Relaxed crystal structures

MoCuZn2 (P4/mmm), relaxed in r2SCAN:
{"group": "P4/mmm", "cell": {"a": 3.814, "c": 3.73}, "sites": [["Mo", "1a", 0, 0, 0], ["Cu", "1c", 0.5, 0.5, 0], ["Zn", "2e", 0, 0.5, 0.5]]}

V8Mo4Cr (C2/m), relaxed in r2SCAN:
{"group": "C2/m", "cell": {"a": 9.028, "b": 4.306, "c": 9.795, "beta": 110.02}, "sites": [["V", "4i", 0.0794, 0, 0.7767], ["V", "4i", 0.2332, 0, 0.3073], ["V", "4i", 0.3057, 0, 0.074], ["V", "4i", 0.4585, 0, 0.6201], ["Mo", "4i", 0.1509, 0, 0.5377], ["Mo", "4i", 0.3849, 0, 0.8484], ["Cr", "2a", 0, 0, 0]]}

Nb2MoOs (F-43m), relaxed in r2SCAN:
{"group": "F-43m", "cell": {"a": 6.373}, "sites": [["Os", "4a", 0, 0, 0], ["Nb", "4b", 0.5, 0.5, 0.5], ["Nb", "4c", 0.25, 0.25, 0.25], ["Mo", "4d", 0.75, 0.75, 0.75]]}
